Relaxed structures from a DFT study of Al(N(CH3)2) adsorbed on Al/Ir-terminated IrAl(110)

They can include metastable forms and reference structures, such as a clean host or a free molecule. Learned potentials proposed many of the starting structures, and made any amorphous part.

A slab (Al33C2H6Ir32N), relaxed in rev-vdW-DF2 with the first 32 atoms held:
74
Lattice="10.4141 0 0 -3.4714 9.8185 0 0 0 25" pbc="T T F"
Ir 0.868 1.227 6
Al 3.471 1.227 6
Ir 6.075 1.227 6
Al 8.678 1.227 6
Al 0 3.682 6
Ir 2.603 3.682 6
Al 5.207 3.682 6
Ir 7.81 3.682 6
Ir -0.868 6.136 6
Al 1.736 6.136 6
Ir 4.339 6.136 6
Al 6.943 6.136 6
Al -1.736 8.591 6
Ir 0.868 8.591 6
Al 3.471 8.591 6
Ir 6.075 8.591 6
Al 0 0 8.126
Ir 2.603 0 8.126
Al 5.207 0 8.126
Ir 7.81 0 8.126
Ir -0.868 2.455 8.126
Al 1.736 2.455 8.126
Ir 4.339 2.455 8.126
Al 6.943 2.455 8.126
Al -1.736 4.909 8.126
Ir 0.868 4.909 8.126
Al 3.471 4.909 8.126
Ir 6.075 4.909 8.126
Ir -2.603 7.364 8.126
Al 0 7.364 8.126
Ir 2.603 7.364 8.126
Al 5.207 7.364 8.126
Ir 0.854 1.241 10.21
Ir 6.088 1.214 10.209
Ir 2.6 3.683 10.198
Ir 7.828 3.673 10.21
Ir -0.865 6.134 10.198
Ir 4.336 6.139 10.197
Ir 0.871 8.59 10.198
Ir 6.058 8.599 10.209
Al 3.471 1.227 10.265
Al 8.678 1.227 10.306
Al 0.009 3.695 10.274
Al 5.204 3.684 10.275
Al 1.735 6.136 10.276
Al 6.943 6.136 10.265
Al -1.733 8.589 10.275
Al 3.462 8.577 10.273
Ir 2.629 0.006 12.273
Ir 4.313 2.449 12.273
Ir 0.87 4.912 12.286
Ir 6.071 4.935 12.273
Ir 7.814 7.338 12.273
Ir 2.601 7.361 12.285
Ir 7.811 0 12.358
Al 6.882 2.497 12.438
Ir 9.544 2.452 12.361
Al -3.412 9.776 12.439
Al 5.221 0.006 12.548
Al 1.721 2.448 12.549
Al 3.477 4.905 12.52
Al 8.677 4.894 12.548
Al -0.006 7.368 12.52
Al 5.208 7.379 12.548
Al 8.673 1.227 14.305
N 8.644 1.214 16.083
H 4.033 9.26 16.194
H -0.636 2.984 16.277
C 7.972 0.184 16.858
C 9.283 2.228 16.906
H 7.179 0.616 17.498
H 8.545 2.747 17.548
H 5.21 9.47 17.519
H -0.366 1.783 17.57

A slab (Al33C2H6Ir32N), relaxed in rev-vdW-DF2 with the first 32 atoms held:
74
Lattice="10.4141 0 0 -3.4714 9.8185 0 0 0 25" pbc="T T F"
Ir 0.868 1.227 6
Al 3.471 1.227 6
Ir 6.075 1.227 6
Al 8.678 1.227 6
Al 0 3.682 6
Ir 2.603 3.682 6
Al 5.207 3.682 6
Ir 7.81 3.682 6
Ir -0.868 6.136 6
Al 1.736 6.136 6
Ir 4.339 6.136 6
Al 6.943 6.136 6
Al -1.736 8.591 6
Ir 0.868 8.591 6
Al 3.471 8.591 6
Ir 6.075 8.591 6
Al 0 0 8.126
Ir 2.603 0 8.126
Al 5.207 0 8.126
Ir 7.81 0 8.126
Ir -0.868 2.455 8.126
Al 1.736 2.455 8.126
Ir 4.339 2.455 8.126
Al 6.943 2.455 8.126
Al -1.736 4.909 8.126
Ir 0.868 4.909 8.126
Al 3.471 4.909 8.126
Ir 6.075 4.909 8.126
Ir -2.603 7.364 8.126
Al 0 7.364 8.126
Ir 2.603 7.364 8.126
Al 5.207 7.364 8.126
Ir 0.865 1.23 10.198
Ir 6.077 1.224 10.198
Ir 2.586 3.69 10.209
Ir 7.814 3.68 10.198
Ir -0.854 6.123 10.209
Ir 4.325 6.15 10.209
Ir 0.885 8.583 10.209
Ir 6.071 8.593 10.198
Al 3.471 1.227 10.265
Al 8.678 1.227 10.276
Al -0.01 3.669 10.273
Al 5.21 3.68 10.275
Al 1.736 6.136 10.306
Al 6.943 6.136 10.265
Al -1.738 8.593 10.275
Al 3.481 8.604 10.273
Ir 2.6 0.026 12.273
Ir 7.813 0.003 12.285
Ir 4.342 2.428 12.273
Ir 9.544 2.451 12.285
Ir 6.1 4.915 12.273
Ir 7.785 7.358 12.273
Ir 0.869 4.911 12.36
Al 3.531 4.867 12.439
Al -0.06 7.406 12.438
Ir 2.602 7.362 12.36
Al 1.737 2.47 12.548
Al 6.937 2.459 12.52
Al -1.722 4.915 12.548
Al 5.193 7.358 12.548
Al -3.465 9.814 12.52
Al 1.734 9.803 12.548
Al 1.734 6.138 14.305
N 1.725 6.141 16.083
H 0.5 4.428 16.23
H 2.947 7.854 16.242
C 1.014 5.153 16.879
C 2.426 7.13 16.886
H 1.707 4.592 17.536
H 0.254 5.63 17.527
H 3.178 6.654 17.543
H 1.725 7.691 17.533

A slab (Al33C2H6Ir32N), relaxed in rev-vdW-DF2 with the first 32 atoms held:
74
Lattice="10.4141 0 0 -3.4714 9.8185 0 0 0 25" pbc="T T F"
Ir 0.868 1.227 6
Al 3.471 1.227 6
Ir 6.075 1.227 6
Al 8.678 1.227 6
Al 0 3.682 6
Ir 2.603 3.682 6
Al 5.207 3.682 6
Ir 7.81 3.682 6
Ir -0.868 6.136 6
Al 1.736 6.136 6
Ir 4.339 6.136 6
Al 6.943 6.136 6
Al -1.736 8.591 6
Ir 0.868 8.591 6
Al 3.471 8.591 6
Ir 6.075 8.591 6
Al 0 0 8.126
Ir 2.603 0 8.126
Al 5.207 0 8.126
Ir 7.81 0 8.126
Ir -0.868 2.455 8.126
Al 1.736 2.455 8.126
Ir 4.339 2.455 8.126
Al 6.943 2.455 8.126
Al -1.736 4.909 8.126
Ir 0.868 4.909 8.126
Al 3.471 4.909 8.126
Ir 6.075 4.909 8.126
Ir -2.603 7.364 8.126
Al 0 7.364 8.126
Ir 2.603 7.364 8.126
Al 5.207 7.364 8.126
Ir 0.886 1.219 10.209
Ir 6.071 1.229 10.198
Ir 2.606 3.679 10.197
Ir 7.808 3.685 10.198
Ir -0.885 6.145 10.209
Ir 4.343 6.135 10.198
Ir 0.854 8.605 10.209
Ir 6.089 8.577 10.209
Al 3.481 1.241 10.273
Al 8.676 1.229 10.275
Al 0 3.682 10.265
Al 5.207 3.682 10.276
Al 1.738 6.135 10.275
Al 6.933 6.123 10.273
Al -1.736 8.591 10.306
Al 3.472 8.591 10.265
Ir -0.871 2.481 12.273
Ir 4.342 2.458 12.285
Ir 0.871 4.883 12.273
Ir 6.073 4.906 12.285
Ir 2.63 7.37 12.273
Ir 4.314 9.812 12.273
Al 10.355 0.042 12.439
Al 0.06 7.321 12.438
Ir -2.602 7.365 12.36
Ir -0.869 9.817 12.36
Al 1.735 2.439 12.548
Al 6.949 2.45 12.52
Al -1.734 4.924 12.548
Al 3.465 4.913 12.52
Al 5.221 7.37 12.549
Al 1.722 9.812 12.548
Al -1.734 8.591 14.305
N -1.728 8.591 16.083
H 2.957 0.493 16.23
H 7.469 6.874 16.241
C -2.427 7.6 16.885
C -1.025 9.584 16.879
H 1.749 0.322 17.534
H -1.727 7.042 17.535
H 7.231 8.075 17.54
H -0.263 9.112 17.529
